Relaxed point defects in Na4Mg5Al2SiP8 (P1)

Each is one defect in a periodic cell, named by the atoms that it adds and removes. Nearby atoms may have rearranged, and its site needn't be the most stable one. Unless it was free, the lattice is the bulk crystal's, which may come from another functional.

One interstitial P atom (Al6Mg15Na12P25Si3, charge +2, atomic moments summing to 0.5 μB), relaxed in r2SCAN:
61
Lattice="-7.096 -0.03 7.1161 -7.0949 8.2674 -0.0029 -7.0591 -8.2819 -7.1124" pbc="T T T"
P -9.891 -1.055 -5.276
P -13.608 0.952 -5.171
P -10.037 -5.281 -5.058
Mg -7.629 -5.122 -4.598
Mg -11.11 -3.102 -4.581
Al -14.54 -1.122 -4.557
Mg -11.199 0.916 -4.564
Si -10.042 -5.252 -2.765
Al -13.615 1.108 -2.735
Al -6.521 1.122 -2.744
Mg -13.488 -3.215 -2.627
Mg -6.525 -3.117 -2.562
Mg -10.021 -1.067 -2.626
Si -10.025 2.966 -2.609
Mg -17.059 -1.079 -2.453
P -14.592 -0.965 -2.123
P -7.591 -0.884 -2.097
P -11.214 -7.111 -2.002
P -7.848 -5.288 -1.95
P -11.031 -3.382 -1.927
P -11.287 1.166 -1.9
P -7.833 2.98 -1.914
P -11.017 4.941 -1.716
P -3.649 -1.595 -0.194
Na -15.883 -3.146 0.037
Na -19.419 -1.085 0.044
Na -15.933 0.982 0.027
Na -1.721 1.099 -0.011
Na -8.505 4.954 0.016
Na -12.364 -5.162 0.09
Na -8.919 -3.12 0.083
Na -12.388 -1.042 0.071
Na -6.154 -0.867 0.111
Na -8.937 1.031 0.069
Na -12.514 3.047 0.118
Na -5.28 3.115 0.084
P -9.812 7.098 1.72
P -13.581 -3.005 1.941
P -6.443 5.211 1.856
P -13.713 5.267 1.909
P -9.896 -1.007 1.961
P -13.665 0.967 1.952
P -6.59 0.969 2.033
P -10.099 3.125 2.025
P -17.261 3.106 2.254
Mg -4.16 0.876 2.466
Mg -11.239 0.991 2.521
Mg -14.817 3.125 2.542
Mg -7.691 3.149 2.536
Mg -11.318 5.198 2.527
Mg -11.201 -2.961 2.61
Al -14.759 -1.056 2.579
Al -7.672 -1.049 2.724
Si -10.092 3.119 4.324
Al -6.53 1.117 4.434
Mg -13.583 5.101 4.508
Mg -9.95 -0.831 4.562
P -11.286 1.325 5.144
P -7.483 -0.919 5.162
P -7.889 3.028 5.151
P -11.094 4.978 5.157

One interstitial P atom (Al6Mg15Na12P25Si3, charge -2, atomic moments summing to 0.5 μB), relaxed in r2SCAN:
61
Lattice="-7.096 -0.03 7.1161 -7.0949 8.2674 -0.0029 -7.0591 -8.2819 -7.1124" pbc="T T T"
P -10.076 -5.214 -5.652
P -9.911 -1.066 -5.178
P -13.701 0.972 -5.019
Mg -11.087 -3.263 -4.595
Al -14.769 -1.057 -4.477
Mg -11.28 0.887 -4.501
Mg -7.999 -5.126 -4.411
Mg -13.65 -3.102 -2.666
Al -6.506 1.116 -2.709
Mg -6.381 -3.19 -2.621
Mg -17.138 -1.045 -2.605
Mg -9.926 -0.89 -2.586
Al -13.626 1.113 -2.616
Si -10.07 3.038 -2.607
P -11.245 -2.911 -2.052
P -14.703 -0.909 -1.977
P -7.453 -0.914 -1.992
Si -10.146 -5.172 -1.944
P -3.943 -3.313 -1.866
P -7.816 3.002 -1.888
P -11.361 -7.238 -1.846
P -7.724 -5.266 -1.789
P -11.263 1.206 -1.828
P -10.792 -4.031 -0.192
Na -15.952 -3.119 0.028
Na -8.444 -2.764 -0.023
Na -12.432 -1.117 0.009
Na -1.846 0.992 0.003
Na -5.341 3.104 -0.015
Na -19.465 -1.077 0.1
Na -5.205 -0.98 0.105
Na -15.989 0.947 0.129
Na -8.822 0.991 0.079
Na -12.425 3.125 0.082
Na -8.827 5.259 0.054
Na -13.049 -5.429 0.158
P -9.867 -1.061 1.897
P -13.599 5.262 1.934
P -6.543 5.299 1.867
P -9.942 7.265 1.915
P -13.695 -3.076 1.966
P -13.652 0.921 1.988
P -6.501 0.929 1.994
P -10.1 3.053 2.057
Mg -11.187 -3.158 2.329
P -17.158 2.93 2.289
Mg -11.221 0.901 2.507
Mg -14.761 3.127 2.538
Mg -7.654 3.126 2.459
Al -14.755 -1.108 2.632
Mg -4.006 1.171 2.617
Mg -11.186 5.223 2.553
Al -7.639 -1.053 2.653
Al -6.547 1.051 4.398
Si -10.103 3.03 4.357
Mg -10.019 -1.104 4.471
Mg -13.558 5.1 4.526
P -7.57 -0.956 5.126
P -11.273 1.167 5.117
P -7.881 2.985 5.074
P -11.084 4.915 5.148

One interstitial Mg atom (Al6Mg16Na12P24Si3, charge +2), relaxed in r2SCAN:
61
Lattice="-7.096 -0.03 7.1161 -7.0949 8.2674 -0.0029 -7.0591 -8.2819 -7.1124" pbc="T T T"
P -9.891 -1.062 -5.217
P -10.113 -5.229 -5.057
P -13.636 0.947 -5.145
Mg -7.692 -5.135 -4.627
Mg -11.206 -3.066 -4.571
Mg -11.227 0.906 -4.574
Al -14.709 -1.078 -4.505
Si -10.114 -5.226 -2.772
Si -10.11 3.073 -2.751
Al -13.643 1.091 -2.729
Al -6.513 1.161 -2.717
Mg -13.565 -3.181 -2.638
Mg -6.482 -3.186 -2.628
Mg -17.055 -1.046 -2.594
Mg -9.991 -1.049 -2.596
P -11.292 -7.074 -1.957
P -7.898 -5.286 -1.982
P -14.596 -0.945 -2.02
P -7.48 -0.895 -2.026
P -7.88 3.038 -1.986
P -11.093 -3.343 -1.936
P -3.989 -3.301 -1.925
P -11.289 1.226 -1.948
Na -9.136 -3.657 0.033
Na -15.923 -3.094 0.029
Na -12.434 -1.08 -0.004
Na -4.795 -1.089 -0.042
Na -15.942 0.916 0.018
Na -9.189 1.486 0.002
Na -12.471 3.096 0.05
Na -12.458 -5.2 0.071
Na -19.421 -1.077 0.101
Na -1.786 1.053 0.104
Na -5.299 3.138 0.084
Na -8.84 5.194 0.085
Mg -7.715 -1.061 0.385
P -13.691 5.347 1.847
P -13.614 -3.021 1.878
P -9.808 -1.073 1.873
P -6.624 0.872 1.946
P -6.548 5.251 1.86
P -9.896 7.212 1.907
P -13.645 0.941 1.984
P -17.224 3.024 2.093
P -10.161 3.091 2.094
Al -14.751 -1.085 2.524
Mg -11.219 0.903 2.525
Mg -4.168 0.905 2.533
Mg -14.796 3.136 2.509
Mg -7.715 3.133 2.502
Mg -11.214 -3.059 2.551
Mg -11.249 5.252 2.571
Al -7.635 -1.066 2.95
Si -10.118 3.049 4.378
Al -6.565 1.114 4.466
Mg -9.99 -1.046 4.562
Mg -13.568 5.09 4.613
P -7.912 2.995 5.142
P -11.283 1.186 5.161
P -11.099 4.93 5.195
P -7.532 -0.925 5.274

One interstitial Al atom (Al7Mg15Na12P24Si3, charge +3), loosely relaxed in r2SCAN:
61
Lattice="-7.096 -0.03 7.1161 -7.0949 8.2674 -0.0029 -7.0591 -8.2819 -7.1124" pbc="T T T"
P -9.902 -1.063 -5.196
P -13.628 0.95 -5.153
P -10.109 -5.227 -5.058
Mg -7.688 -5.139 -4.613
Mg -11.214 -3.076 -4.563
Mg -11.226 0.921 -4.564
Al -14.706 -1.08 -4.526
Si -10.115 -5.221 -2.774
Si -10.113 3.075 -2.766
Mg -13.572 -3.184 -2.664
Al -13.648 1.085 -2.737
Al -6.523 1.139 -2.652
Mg -6.502 -3.156 -2.594
Mg -9.976 -1.055 -2.567
Mg -17.05 -1.048 -2.626
P -11.3 -7.084 -1.989
P -7.898 -5.288 -1.981
P -14.603 -0.952 -2.032
P -11.292 1.231 -1.954
P -7.878 3.047 -1.997
P -11.107 -3.345 -1.936
P -3.985 -3.291 -1.946
P -7.493 -0.889 -1.765
Na -4.804 -1.09 -0.067
Na -9.115 -3.619 -0.004
Na -15.938 -3.116 0.009
Na -12.448 -1.09 -0.041
Na -15.955 0.932 0
Na -9.192 1.464 -0.042
Na -12.467 3.083 0.022
Na -12.443 -5.207 0.071
Na -19.402 -1.06 0.113
Na -1.78 1.089 0.121
Na -5.26 3.157 0.083
Na -8.87 5.17 0.101
Al -7.676 -1.021 0.55
P -9.743 -1.075 1.828
P -6.547 5.244 1.834
P -13.715 5.401 1.783
P -13.609 -3.011 1.907
P -6.637 0.822 1.877
P -9.892 7.212 1.877
P -13.65 0.922 2.051
P -17.218 3.033 2.075
P -10.178 3.082 2.065
Al -14.769 -1.092 2.398
Mg -11.197 -3.057 2.541
Mg -11.208 0.891 2.515
Mg -4.163 0.898 2.502
Mg -14.8 3.145 2.51
Mg -7.723 3.123 2.459
Mg -11.25 5.262 2.542
Al -7.61 -1.075 3.035
Si -10.125 3.039 4.345
Al -6.565 1.112 4.512
Mg -9.979 -1.045 4.613
Mg -13.56 5.084 4.709
P -7.915 2.987 5.097
P -11.27 1.176 5.152
P -11.095 4.925 5.159
P -7.527 -0.926 5.325

One interstitial Al atom (Al7Mg15Na12P24Si3, charge +2, atomic moments summing to 0.3 μB), relaxed in r2SCAN:
61
Lattice="-7.096 -0.03 7.1161 -7.0949 8.2674 -0.0029 -7.0591 -8.2819 -7.1124" pbc="T T T"
P -9.903 -1.068 -5.231
P -13.634 0.94 -5.155
P -10.111 -5.234 -5.053
Mg -7.685 -5.14 -4.631
Mg -11.211 -3.074 -4.569
Mg -11.221 0.915 -4.586
Al -14.713 -1.085 -4.511
Si -10.106 -5.226 -2.766
Si -10.106 3.075 -2.762
Al -13.639 1.088 -2.741
Al -6.533 1.123 -2.701
Mg -13.569 -3.187 -2.639
Mg -6.486 -3.172 -2.644
Mg -9.982 -1.058 -2.61
Mg -17.051 -1.048 -2.595
P -7.886 -5.287 -1.989
P -14.592 -0.946 -2.026
P -11.287 1.226 -1.965
P -7.884 3.028 -1.99
P -11.27 -7.077 -1.939
P -11.096 -3.347 -1.938
P -3.984 -3.3 -1.941
P -7.505 -0.924 -1.932
Na -4.819 -1.091 -0.06
Na -9.089 -3.593 0.003
Na -15.926 -3.104 0.024
Na -12.429 -1.087 -0.031
Na -15.937 0.929 0.014
Na -9.193 1.446 -0.017
Na -12.463 3.091 0.032
Na -12.438 -5.198 0.078
Na -19.413 -1.08 0.106
Na -1.799 1.063 0.114
Na -5.288 3.132 0.092
Na -8.868 5.172 0.103
Al -7.661 -0.994 0.481
P -9.762 -1.068 1.825
P -13.711 5.39 1.814
P -13.6 -3.028 1.863
P -6.632 0.859 1.939
P -6.556 5.237 1.86
P -9.905 7.214 1.905
P -13.645 0.933 1.998
P -17.21 3.036 2.075
P -10.173 3.089 2.086
Mg -11.196 -3.048 2.534
Al -14.757 -1.098 2.471
Mg -11.215 0.893 2.517
Mg -4.177 0.905 2.547
Mg -14.786 3.143 2.507
Mg -7.726 3.118 2.512
Mg -11.261 5.256 2.566
Al -7.619 -1.049 3.001
Si -10.129 3.047 4.377
Al -6.551 1.145 4.51
Mg -9.991 -1.044 4.58
Mg -13.579 5.082 4.655
P -11.285 1.18 5.156
P -7.937 3.006 5.162
P -11.11 4.93 5.185
P -7.531 -0.914 5.303

One interstitial Si atom (Al6Mg15Na12P24Si4, charge +4), relaxed in r2SCAN:
61
Lattice="-7.096 -0.03 7.1161 -7.0949 8.2674 -0.0029 -7.0591 -8.2819 -7.1124" pbc="T T T"
P -9.908 -1.065 -5.215
P -13.628 0.947 -5.172
P -10.111 -5.235 -5.063
Mg -7.683 -5.143 -4.624
Mg -11.223 -3.086 -4.585
Mg -11.225 0.932 -4.58
Al -14.707 -1.085 -4.548
Si -10.108 -5.21 -2.784
Al -13.648 1.082 -2.756
Si -10.123 3.073 -2.781
Mg -13.573 -3.181 -2.692
Mg -6.522 -3.129 -2.593
Mg -17.041 -1.052 -2.634
Mg -9.95 -1.063 -2.586
Al -6.541 1.12 -2.608
P -11.3 -7.083 -2.003
P -7.892 -5.28 -1.994
P -11.11 -3.34 -1.957
P -3.991 -3.28 -1.969
P -14.601 -0.953 -2.045
P -11.286 1.223 -1.973
P -7.891 3.04 -2.002
P -7.515 -0.895 -1.568
Na -12.406 -1.119 -0.122
Na -4.826 -1.097 -0.064
Na -9.196 1.441 -0.052
Na -9.097 -3.576 -0.036
Na -15.938 -3.153 -0.016
Na -15.978 0.981 -0.036
Na -12.464 3.062 -0.016
Na -12.412 -5.172 0.079
Na -19.377 -1.046 0.134
Na -1.808 1.102 0.144
Na -5.232 3.124 0.098
Na -8.928 5.129 0.125
Si -7.654 -0.989 0.665
P -6.643 -2.802 1.744
P -9.676 -1.062 1.807
P -6.654 0.775 1.818
P -6.556 5.229 1.8
P -13.59 -3.006 1.899
P -9.898 7.207 1.866
P -13.652 0.92 2.088
P -17.207 3.041 2.056
P -10.202 3.084 2.058
Al -14.77 -1.09 2.184
Mg -7.74 3.112 2.441
Mg -11.174 -3.053 2.529
Mg -11.205 0.888 2.512
Mg -4.164 0.885 2.495
Mg -14.803 3.162 2.517
Mg -11.26 5.274 2.549
Al -7.574 -1.071 3.114
Si -10.145 3.032 4.333
Mg -9.971 -1.043 4.683
Al -6.567 1.125 4.653
Mg -13.564 5.07 4.893
P -7.927 2.994 5.075
P -11.273 1.164 5.151
P -11.095 4.922 5.153
P -7.527 -0.925 5.39

One interstitial Si atom (Al6Mg15Na12P24Si4, charge +3, atomic moments summing to 0.4 μB), relaxed in r2SCAN:
61
Lattice="-7.096 -0.03 7.1161 -7.0949 8.2674 -0.0029 -7.0591 -8.2819 -7.1124" pbc="T T T"
P -9.902 -1.063 -5.223
P -13.633 0.947 -5.169
P -10.112 -5.232 -5.058
Mg -7.683 -5.135 -4.631
Mg -11.217 -3.075 -4.58
Mg -11.223 0.925 -4.59
Al -14.711 -1.083 -4.533
Si -10.113 -5.218 -2.774
Al -13.645 1.087 -2.754
Si -10.111 3.07 -2.777
Mg -13.572 -3.185 -2.669
Al -6.539 1.116 -2.674
Mg -6.5 -3.159 -2.623
Mg -17.045 -1.05 -2.615
Mg -9.984 -1.058 -2.604
P -11.285 -7.082 -1.969
P -7.896 -5.286 -1.996
P -3.984 -3.296 -1.954
P -14.596 -0.95 -2.044
P -11.289 1.229 -1.974
P -7.884 3.03 -2
P -11.107 -3.342 -1.947
P -7.519 -0.917 -1.796
Na -12.434 -1.093 -0.069
Na -4.84 -1.105 -0.06
Na -9.079 -3.555 -0.026
Na -15.922 -3.109 0.014
Na -15.933 0.951 -0.001
Na -9.173 1.416 -0.045
Na -12.472 3.068 -0.003
Na -12.416 -5.178 0.072
Na -19.396 -1.06 0.12
Na -1.808 1.092 0.132
Na -5.264 3.131 0.093
Na -8.901 5.142 0.119
Si -7.648 -0.989 0.598
P -6.633 -2.838 1.792
P -9.71 -1.068 1.816
P -6.557 5.233 1.826
P -13.595 -3.006 1.887
P -6.643 0.815 1.905
P -9.905 7.208 1.882
P -13.638 0.931 2.023
P -17.204 3.039 2.057
P -10.189 3.083 2.065
Al -14.763 -1.085 2.42
Mg -11.186 -3.056 2.531
Mg -11.206 0.889 2.514
Mg -4.165 0.895 2.524
Mg -14.792 3.149 2.509
Mg -7.737 3.12 2.477
Mg -11.259 5.262 2.562
Al -7.603 -1.07 3.076
Si -10.137 3.035 4.351
Mg -9.987 -1.046 4.643
Al -6.559 1.134 4.56
Mg -13.571 5.074 4.773
P -7.936 2.999 5.117
P -11.283 1.169 5.153
P -11.099 4.921 5.168
P -7.531 -0.918 5.355

P in place of one Na atom (Al6Mg15Na11P25Si3, charge +2), loosely relaxed in r2SCAN:
60
Lattice="-7.096 -0.03 7.1161 -7.0949 8.2674 -0.0029 -7.0591 -8.2819 -7.1124" pbc="T T T"
P -9.884 -1.017 -5.249
P -13.636 0.968 -5.196
P -10.104 -5.178 -5.011
Mg -11.211 0.951 -4.65
Mg -7.696 -5.145 -4.58
Mg -11.219 -3.014 -4.56
Al -14.735 -1.073 -4.566
Al -13.651 1.106 -2.773
Si -10.1 -5.182 -2.706
Mg -13.569 -3.172 -2.685
Al -6.503 1.043 -2.73
Si -10.044 3.146 -2.677
Mg -17.078 -1.063 -2.644
Mg -9.988 -1.045 -2.58
Mg -6.609 -3.179 -2.487
P -14.61 -0.942 -2.088
P -11.24 1.276 -2.074
P -7.534 -0.9 -1.988
P -7.835 3.006 -1.971
P -11.263 -7.057 -1.929
P -7.886 -5.314 -1.937
P -11.117 -3.304 -1.924
P -4.002 -3.291 -1.851
Na -15.901 0.906 -0.05
Na -12.449 -5.101 0.03
Na -15.937 -3.102 0.019
Na -12.496 -1.218 -0.038
Na -19.441 -1.047 0.047
Na -5.341 -0.959 0.024
Na -8.799 0.972 -0.026
Na -12.474 2.987 -0.018
Na -1.789 1.084 0.067
Na -5.272 3.156 0.075
Na -8.83 5.17 0.053
P -8.934 -3.168 1.039
P -13.857 5.258 1.813
P -6.554 5.274 1.8
P -9.959 7.201 1.832
P -13.673 -3.036 1.923
P -9.769 -1.243 1.871
P -13.617 0.857 1.931
P -6.546 0.984 1.971
P -10.142 2.961 1.992
P -17.106 3.249 2.052
Mg -11.235 0.824 2.502
Mg -7.713 3.162 2.46
Mg -11.185 5.15 2.481
Al -14.772 -1.099 2.646
Mg -4.119 0.947 2.555
Mg -14.682 2.971 2.583
Mg -11.396 -3.024 2.743
Al -7.564 -0.946 2.743
Si -10.103 3 4.301
Al -6.515 1.177 4.42
Mg -13.611 5.095 4.564
Mg -9.934 -1.09 4.678
P -7.476 -0.9 5.125
P -11.256 1.14 5.096
P -7.927 3.02 5.111
P -11.126 4.887 5.063

P in place of one Na atom (Al6Mg15Na11P25Si3, charge +4), loosely relaxed in r2SCAN:
60
Lattice="-7.096 -0.03 7.1161 -7.0949 8.2674 -0.0029 -7.0591 -8.2819 -7.1124" pbc="T T T"
P -10.078 -5.193 -5.057
P -9.953 -1.084 -5.142
Al -14.711 -1.113 -4.993
P -13.606 0.905 -4.997
Mg -7.709 -5.222 -4.603
Mg -11.205 -3.083 -4.454
Mg -11.19 0.908 -4.487
Al -7.861 -1.011 -4.256
Si -10.112 3.046 -2.803
Si -10.088 -5.229 -2.749
Mg -17.042 -1.103 -2.576
Al -13.527 1.17 -2.567
Mg -13.568 -3.227 -2.538
Al -6.507 1.058 -2.476
Mg -6.42 -3.119 -2.36
Mg -10.169 -1.067 -2.384
P -7.848 2.971 -2.141
P -11.191 -7.122 -1.952
P -7.831 -5.217 -2.016
P -3.941 -3.3 -2.005
P -11.099 -3.426 -1.852
P -7.591 -0.936 -1.917
P -11.231 1.276 -1.869
P -14.309 -0.906 -1.439
Na -12.389 -5.31 0.001
Na -8.903 -3.109 0.047
Na -19.359 -1.173 -0.014
Na -1.806 1.039 -0.007
Na -8.865 5.091 -0.027
Na -16.105 -3.258 0.091
Na -5.259 -0.998 0.096
Na -8.88 1.045 0.096
Na -16.179 1.065 0.084
Na -5.301 3.119 0.071
Na -12.268 3.212 0.055
P -13.476 -0.97 0.505
P -13.658 -2.753 1.676
P -13.696 0.771 1.772
P -13.58 5.262 1.795
P -9.846 -1.064 1.851
P -6.531 5.215 1.932
P -9.896 7.193 1.931
P -6.516 0.949 1.972
P -17.252 3.034 2.023
P -10.127 3.012 2.07
Mg -14.813 3.21 2.377
Mg -11.152 -3.005 2.498
Mg -11.205 0.845 2.497
Mg -4.107 0.934 2.546
Mg -7.708 3.08 2.531
Mg -11.2 5.17 2.545
Al -7.609 -1.07 2.577
Al -6.525 1.061 4.398
Si -10.107 3.026 4.359
Mg -13.542 5.092 4.429
Mg -9.923 -1.054 4.491
P -7.485 -0.969 5.102
P -11.287 1.145 5.133
P -7.909 2.959 5.175
P -11.066 4.917 5.183

P in place of one Na atom (Al6Mg15Na11P25Si3, charge -2), relaxed in r2SCAN:
60
Lattice="-7.096 -0.03 7.1161 -7.0949 8.2674 -0.0029 -7.0591 -8.2819 -7.1124" pbc="T T T"
P -9.974 -1.042 -5.108
P -10.05 -5.252 -5.018
P -13.595 0.877 -4.948
Mg -7.64 -5.184 -4.508
Mg -11.096 1.067 -4.505
Mg -11.173 -3.099 -4.447
Al -14.749 -1.168 -4.367
Si -9.979 3.337 -2.772
Si -10.04 -5.316 -2.708
Al -6.616 1.119 -2.658
Mg -6.497 -3.126 -2.571
Mg -17.233 -1.104 -2.61
Al -13.337 1.25 -2.579
Mg -13.504 -3.332 -2.532
Mg -10.388 -0.979 -2.357
P -14.918 -1.42 -1.963
P -7.668 -0.911 -1.954
P -11.04 1.583 -1.964
P -11.269 -7.14 -1.931
P -7.839 -5.307 -1.885
P -11.048 -3.517 -1.869
P -3.961 -3.117 -1.931
P -7.805 3.144 -1.932
P -13.029 -0.559 -1.248
Na -8.855 -3.079 0.042
Na -5.286 -1.054 -0.014
Na -15.738 0.732 -0.023
Na -8.876 1.023 0.02
Na -8.784 5.238 0.011
Na -12.39 -5.165 0.147
Na -15.957 -3.146 0.108
Na -1.716 0.966 0.106
Na -12.413 3.077 0.074
Na -5.32 3.14 0.072
Na -19.447 -1.075 0.192
P -13.583 5.252 1.845
P -9.816 -1.023 1.885
P -6.514 5.213 1.927
P -9.907 7.182 1.878
P -13.701 -3.047 1.968
P -6.532 0.933 1.957
P -17.164 3.222 2.044
P -13.725 0.923 2.088
P -10.118 2.995 2.073
Mg -11.283 -2.911 2.481
Mg -11.303 0.839 2.459
Mg -4.124 0.904 2.524
Mg -14.758 3.137 2.507
Mg -7.7 3.099 2.519
Mg -11.183 5.164 2.515
Al -7.611 -1.086 2.61
Al -14.837 -1.1 2.706
Al -6.534 1.049 4.387
Si -10.122 2.977 4.365
Mg -9.932 -0.969 4.488
Mg -13.5 5.088 4.468
P -7.459 -0.98 5.115
P -11.31 1.17 5.17
P -7.913 2.858 5.153
P -11.086 4.857 5.186

P in place of one Na atom (Al6Mg15Na11P25Si3, charge -4), relaxed in r2SCAN:
60
Lattice="-7.096 -0.03 7.1161 -7.0949 8.2674 -0.0029 -7.0591 -8.2819 -7.1124" pbc="T T T"
P -13.579 -2.985 -5.127
P -9.947 -1.063 -5.083
P -9.986 -5.303 -5.039
P -13.572 0.804 -4.965
Mg -7.563 -5.305 -4.434
Mg -11.145 -3.157 -4.406
Al -14.892 -1.11 -4.417
Mg -11.136 1.047 -4.424
Si -10.047 3.332 -2.812
Si -9.965 -5.431 -2.703
Mg -17.424 -1.151 -2.73
Al -6.608 1.143 -2.691
Mg -6.493 -3.216 -2.545
Mg -10.165 -1.007 -2.371
Al -13.428 0.677 -2.362
Mg -13.347 -2.77 -2.299
P -15.155 -1.032 -2.09
P -11.33 -7.198 -1.961
P -3.966 -3.087 -1.952
P -7.568 -0.922 -1.961
P -11.039 1.561 -1.96
P -7.823 3.151 -1.981
P -7.748 -5.485 -1.866
P -10.918 -3.623 -1.901
P -12.222 -0.85 -1.006
Na -5.294 -1.046 -0.053
Na -8.896 -3.083 0.032
Na -15.889 -3.007 0.021
Na -15.96 0.82 0.026
Na -8.949 1.008 -0.017
Na -12.442 3.023 -0.001
Na -8.787 5.217 -0.014
Na -12.408 -5.156 0.09
Na -1.702 1.014 0.107
Na -5.373 3.168 0.087
Na -19.455 -1.049 0.218
P -10.023 7.163 1.732
P -13.629 5.276 1.829
P -9.792 -1.033 1.915
P -13.71 -3.11 2.007
P -6.587 1.013 1.983
P -17.195 3.198 1.98
P -13.753 0.929 2.054
P -10.102 2.984 2.089
Mg -11.322 0.813 2.36
Mg -11.284 -2.915 2.459
Mg -4.168 0.917 2.486
Mg -14.803 3.15 2.485
Mg -11.236 5.121 2.451
Al -7.607 -1.036 2.64
Mg -7.68 3.236 2.628
Al -14.799 -1.132 2.694
Al -6.568 1.143 4.42
Si -10.135 2.997 4.383
Mg -13.553 5.113 4.446
Mg -9.949 -0.95 4.493
P -7.472 -0.921 5.127
P -11.325 1.185 5.149
P -7.925 3.005 5.19
P -11.164 4.849 5.17

P in place of one Na atom (Al6Mg15Na11P25Si3, charge +3, atomic moments summing to 0.5 μB), relaxed in r2SCAN:
60
Lattice="-7.096 -0.03 7.1161 -7.0949 8.2674 -0.0029 -7.0591 -8.2819 -7.1124" pbc="T T T"
P -9.971 -1.086 -5.154
P -10.091 -5.209 -5.046
P -13.619 0.919 -5.01
Al -14.708 -1.103 -4.928
Mg -7.704 -5.177 -4.626
Mg -11.21 -3.091 -4.451
Mg -11.199 0.914 -4.494
Al -7.857 -1.031 -4.313
Si -10.106 3.053 -2.803
Si -10.079 -5.226 -2.741
Al -6.515 1.042 -2.582
Al -13.553 1.128 -2.574
Mg -13.577 -3.187 -2.523
Mg -6.418 -3.108 -2.45
Mg -16.996 -1.103 -2.52
Mg -10.155 -1.061 -2.395
P -7.846 2.961 -2.127
P -7.818 -5.22 -2.029
P -3.947 -3.3 -2.003
P -7.59 -0.941 -1.953
P -11.199 -7.112 -1.935
P -11.097 -3.419 -1.852
P -11.242 1.277 -1.883
P -14.406 -0.902 -1.439
Na -12.377 -5.285 0.02
Na -8.863 -3.096 0.043
Na -19.374 -1.17 0.006
Na -1.811 1.034 -0.002
Na -12.29 3.205 0.045
Na -8.855 5.113 -0.006
Na -16.117 -3.239 0.096
Na -5.285 -1.008 0.085
Na -16.146 1.047 0.089
Na -8.858 1.029 0.074
Na -5.31 3.094 0.075
P -13.301 -0.977 0.443
P -13.659 -2.784 1.694
P -13.706 0.782 1.801
P -13.585 5.256 1.817
P -9.834 -1.066 1.86
P -6.538 5.226 1.939
P -6.52 0.949 1.986
P -17.248 3.039 2.025
P -9.888 7.194 1.959
P -10.126 3.017 2.072
Mg -14.807 3.177 2.382
Mg -11.171 -3.01 2.477
Mg -11.217 0.849 2.476
Mg -7.71 3.088 2.545
Al -7.609 -1.072 2.603
Mg -4.112 0.922 2.574
Mg -11.203 5.176 2.566
Al -6.522 1.067 4.414
Si -10.108 3.026 4.363
Mg -13.553 5.082 4.444
Mg -9.934 -1.05 4.483
P -7.492 -0.965 5.119
P -11.299 1.151 5.122
P -7.906 2.966 5.179
P -11.083 4.907 5.192

P in place of one Na atom (Al6Mg15Na11P25Si3, charge -1, atomic moments summing to 0.4 μB), relaxed in r2SCAN:
60
Lattice="-7.096 -0.03 7.1161 -7.0949 8.2674 -0.0029 -7.0591 -8.2819 -7.1124" pbc="T T T"
P -9.953 -1.04 -5.133
P -10.075 -5.214 -5.005
P -13.621 0.877 -4.875
Mg -7.666 -5.164 -4.505
Mg -11.203 -3.061 -4.452
Mg -11.133 1.031 -4.492
Al -14.773 -1.151 -4.351
Si -9.97 3.257 -2.792
Si -10.066 -5.238 -2.704
Al -6.566 1.118 -2.72
Mg -6.456 -3.128 -2.611
Mg -17.267 -1.09 -2.592
Mg -13.536 -3.403 -2.506
Al -13.384 1.316 -2.522
Mg -10.125 -0.979 -2.424
P -3.938 -3.184 -1.959
P -7.567 -0.909 -2.003
P -7.793 3.097 -1.976
P -11.27 -7.085 -1.911
P -7.866 -5.232 -1.867
P -11.064 -3.417 -1.852
P -14.932 -1.456 -1.902
P -11.05 1.501 -1.928
P -13.218 -0.484 -1.084
Na -8.83 -3.077 0.042
Na -5.273 -1.053 -0.008
Na -8.819 1.015 0.028
Na -8.791 5.231 0.008
Na -15.992 -3.213 0.124
Na -15.927 0.921 0.059
Na -1.725 0.946 0.106
Na -5.326 3.117 0.066
Na -12.354 3.16 0.065
Na -12.392 -5.155 0.155
Na -19.486 -1.087 0.189
P -13.571 5.251 1.834
P -13.678 -3.067 1.925
P -9.799 -1.048 1.864
P -9.915 7.193 1.913
P -13.696 0.918 1.992
P -6.518 0.93 1.967
P -17.163 3.157 2.027
P -6.553 5.223 1.971
P -10.115 2.998 2.067
Mg -11.252 -2.95 2.45
Mg -11.274 0.827 2.418
Mg -4.118 0.931 2.543
Mg -14.742 3.131 2.465
Mg -7.706 3.075 2.524
Mg -11.18 5.16 2.531
Al -14.787 -1.106 2.636
Al -7.598 -1.094 2.605
Al -6.539 1.037 4.395
Si -10.12 2.967 4.358
Mg -9.928 -1.001 4.464
Mg -13.507 5.073 4.456
P -7.459 -0.995 5.116
P -11.305 1.155 5.139
P -7.925 2.83 5.171
P -11.093 4.847 5.193
